Relaxed structures: P63/mmc Nb2AlC(0001) on P-4m2 Ga2AsP(112) [zincblende (110)]

10 cells of Nb2AlC(0001) on 2 of Ga2AsP(112), with [1-100] along [1-10]; the film is strained by +3.2% and +1.3% in the plane and −1.9% along its normal. The learned potential PET-MAD placed the film on the substrate, for up to three pairs of terminations. DFT then relaxed up to 6 Å on each side of the interface, with the rest of the substrate held and the rest of the film rigid, and the same atoms of each slab alone.

The interface (20 Al, 24 As, 20 C, 48 Ga, 40 Nb and 24 P atoms), relaxed in r2SCAN+rVV10:
176
Lattice="5.5327 0 0 0 15.6892 0 0 0 50.4" pbc="T T F"
As 2.957 5.832 7.482
As 2.957 13.676 7.482
P 2.917 1.844 7.603
P 2.917 9.689 7.603
Ga 1.821 3.817 8.157
Ga 1.735 7.78 8.194
Ga 1.821 11.661 8.157
Ga 1.735 15.625 8.194
Ga 4.163 1.84 9.622
Ga 4.163 9.684 9.622
As 5.525 3.853 9.712
Ga 4.126 5.849 9.659
As 5.525 11.698 9.712
Ga 4.126 13.693 9.659
P 5.53 7.756 9.752
P 5.53 15.601 9.752
As 2.796 1.891 11.666
Ga 1.387 3.877 11.718
P 2.787 5.8 11.659
Ga 1.411 7.736 11.673
As 2.796 9.735 11.666
Ga 1.387 11.722 11.718
P 2.787 13.644 11.659
Ga 1.411 15.581 11.673
P 0 3.842 13.638
Ga 4.15 5.769 13.603
As 0 7.764 13.638
P 0 11.687 13.638
Ga 4.15 13.613 13.603
As 0 15.609 13.638
Ga 4.15 1.915 13.672
Ga 4.15 9.76 13.672
P 2.766 1.891 15.599
Ga 1.383 3.817 15.564
As 2.766 5.813 15.599
Ga 1.383 7.809 15.633
P 2.766 9.735 15.599
Ga 1.383 11.662 15.564
As 2.766 13.658 15.599
Ga 1.383 15.653 15.633
Ga 4.15 1.866 17.525
Ga 4.15 9.711 17.525
As 0 3.862 17.56
Ga 4.15 5.858 17.594
P 0 7.784 17.56
As 0 11.707 17.56
Ga 4.15 13.702 17.594
P 0 15.629 17.56
As 2.766 1.911 19.521
P 2.766 5.833 19.521
Ga 1.383 7.76 19.487
As 2.766 9.756 19.521
P 2.766 13.678 19.521
Ga 1.383 15.604 19.487
Ga 1.383 3.907 19.555
Ga 1.383 11.751 19.555
Ga 4.15 5.809 21.448
Ga 4.15 13.653 21.448
Ga 4.15 1.956 21.516
P 0 3.882 21.482
As 0 7.804 21.482
Ga 4.15 9.8 21.516
P 0 11.727 21.482
As 0 15.649 21.482
P 2.766 1.931 23.443
Ga 1.383 3.858 23.409
As 2.766 5.853 23.443
P 2.766 9.776 23.443
Ga 1.383 11.702 23.409
As 2.766 13.698 23.443
Ga 1.383 0.004 23.478
Ga 1.383 7.849 23.478
Ga 4.225 1.897 25.283
As 0.018 3.892 25.448
P 5.436 7.809 25.363
Ga 4.118 9.754 25.379
As 0.019 11.731 25.446
Ga 4.226 13.73 25.362
P 0.029 15.659 25.373
Ga 4.106 5.867 25.463
Ga 1.483 15.626 27.214
As 2.91 1.888 27.265
P 2.581 5.871 27.3
Ga 1.144 7.776 27.35
As 2.592 9.757 27.275
P 2.897 13.749 27.268
Ga 1.429 11.9 27.445
Ga 1.417 3.802 27.459
Ga 3.788 1.635 29.482
Ga 3.217 5.969 29.504
As 5.468 7.781 29.547
Ga 3.283 9.685 29.523
Ga 3.705 13.923 29.455
As 0.797 15.633 29.56
P 0.77 3.412 29.716
P 0.785 12.186 29.712
Nb 1.782 1.544 31.463
Nb 4.634 12.423 31.55
Nb 1.776 14.023 31.464
Nb 4.575 15.623 31.509
Nb 4.634 3.144 31.57
Nb 1.849 4.681 31.586
Nb 4.637 6.266 31.648
Nb 1.821 7.782 31.564
Nb 1.845 10.884 31.584
Nb 4.641 9.288 31.662
C 5.503 1.523 32.716
C 2.745 3.095 32.734
C 2.744 12.468 32.729
C 5.501 14.038 32.716
C 2.722 15.627 32.695
C 0.015 4.672 32.805
C 2.799 6.233 32.82
C 2.798 9.331 32.821
C 0.009 10.895 32.799
C 0.049 7.776 32.867
Nb 3.657 1.499 33.931
Nb 3.654 14.062 33.927
Nb 0.894 15.626 33.931
Nb 0.921 3.06 33.982
Nb 3.699 4.636 34.012
Nb 0.954 6.206 34.027
Nb 3.699 7.78 34.042
Nb 0.954 9.357 34.027
Nb 3.696 10.929 34.008
Nb 0.916 12.501 33.978
Al 1.861 1.506 36.198
Al 4.627 3.075 36.198
Al 1.861 4.644 36.198
Al 4.627 6.213 36.198
Al 1.861 7.782 36.198
Al 4.627 9.351 36.198
Al 1.861 10.92 36.198
Al 4.627 12.489 36.198
Al 1.861 14.058 36.198
Al 4.627 15.627 36.198
Nb 3.697 1.504 38.393
Nb 0.931 3.073 38.393
Nb 3.697 4.642 38.393
Nb 0.931 6.211 38.393
Nb 3.697 7.78 38.393
Nb 0.931 9.348 38.393
Nb 3.697 10.917 38.393
Nb 0.931 12.486 38.393
Nb 3.697 14.055 38.393
Nb 0.931 15.624 38.393
C 0.009 1.504 39.607
C 2.775 3.073 39.607
C 0.009 4.642 39.607
C 2.775 6.211 39.607
C 0.009 7.78 39.607
C 2.775 9.349 39.607
C 0.009 10.917 39.607
C 2.775 12.486 39.607
C 0.009 14.055 39.607
C 2.775 15.624 39.607
Nb 1.85 1.503 40.821
Nb 4.616 3.072 40.821
Nb 1.85 4.641 40.821
Nb 4.616 6.21 40.821
Nb 1.85 7.779 40.821
Nb 4.616 9.348 40.821
Nb 1.85 10.917 40.821
Nb 4.616 12.486 40.821
Nb 1.85 14.055 40.821
Nb 4.616 15.624 40.821
Al 3.674 1.504 42.995
Al 0.907 3.073 42.995
Al 3.674 4.642 42.995
Al 0.907 6.211 42.995
Al 3.674 7.78 42.995
Al 0.907 9.349 42.995
Al 3.674 10.918 42.995
Al 0.907 12.486 42.995
Al 3.674 14.055 42.995
Al 0.907 15.624 42.995

The strained slab of P63/mmc Nb2AlC(0001) alone (20 Al, 20 C and 40 Nb atoms), relaxed in r2SCAN+rVV10:
80
Lattice="5.5327 0 0 0 15.6892 0 0 0 25.6" pbc="T T F"
Nb 1.811 1.501 7.089
Nb 4.577 3.07 7.089
Nb 1.811 4.639 7.089
Nb 4.577 6.208 7.089
Nb 1.811 7.777 7.089
Nb 4.577 9.345 7.089
Nb 1.811 10.914 7.089
Nb 4.577 12.483 7.089
Nb 1.811 14.052 7.089
Nb 4.577 15.621 7.089
C 5.504 1.501 8.213
C 2.738 3.07 8.213
C 5.504 4.639 8.213
C 2.738 6.208 8.213
C 5.504 7.777 8.213
C 2.738 9.345 8.213
C 5.504 10.914 8.213
C 2.738 12.483 8.213
C 5.504 14.052 8.213
C 2.738 15.621 8.213
Nb 3.661 1.501 9.45
Nb 0.895 3.07 9.45
Nb 3.661 4.639 9.45
Nb 0.895 6.208 9.45
Nb 3.661 7.777 9.45
Nb 0.895 9.345 9.45
Nb 3.661 10.914 9.45
Nb 0.895 12.483 9.45
Nb 3.661 14.052 9.45
Nb 0.895 15.621 9.45
Al 1.829 1.501 11.678
Al 4.596 3.07 11.678
Al 1.829 4.639 11.678
Al 4.596 6.208 11.678
Al 1.829 7.777 11.678
Al 4.596 9.346 11.678
Al 1.829 10.915 11.678
Al 4.596 12.484 11.678
Al 1.829 14.053 11.678
Al 4.596 15.622 11.678
Nb 3.666 1.499 13.872
Nb 0.899 3.068 13.872
Nb 3.666 4.637 13.872
Nb 0.899 6.206 13.872
Nb 3.666 7.775 13.872
Nb 0.899 9.344 13.872
Nb 3.666 10.912 13.872
Nb 0.899 12.481 13.872
Nb 3.666 14.05 13.872
Nb 0.899 15.619 13.872
C 5.51 1.499 15.086
C 2.744 3.068 15.086
C 5.51 4.637 15.086
C 2.744 6.206 15.086
C 5.51 7.775 15.086
C 2.744 9.344 15.086
C 5.51 10.912 15.086
C 2.744 12.481 15.086
C 5.51 14.05 15.086
C 2.744 15.619 15.086
Nb 1.819 1.498 16.3
Nb 4.585 3.067 16.3
Nb 1.819 4.636 16.3
Nb 4.585 6.205 16.3
Nb 1.819 7.774 16.3
Nb 4.585 9.343 16.3
Nb 1.819 10.912 16.3
Nb 4.585 12.481 16.3
Nb 1.819 14.05 16.3
Nb 4.585 15.619 16.3
Al 3.642 1.499 18.475
Al 0.876 3.068 18.475
Al 3.642 4.637 18.475
Al 0.876 6.206 18.475
Al 3.642 7.775 18.475
Al 0.876 9.344 18.475
Al 3.642 10.913 18.475
Al 0.876 12.482 18.475
Al 3.642 14.05 18.475
Al 0.876 15.619 18.475
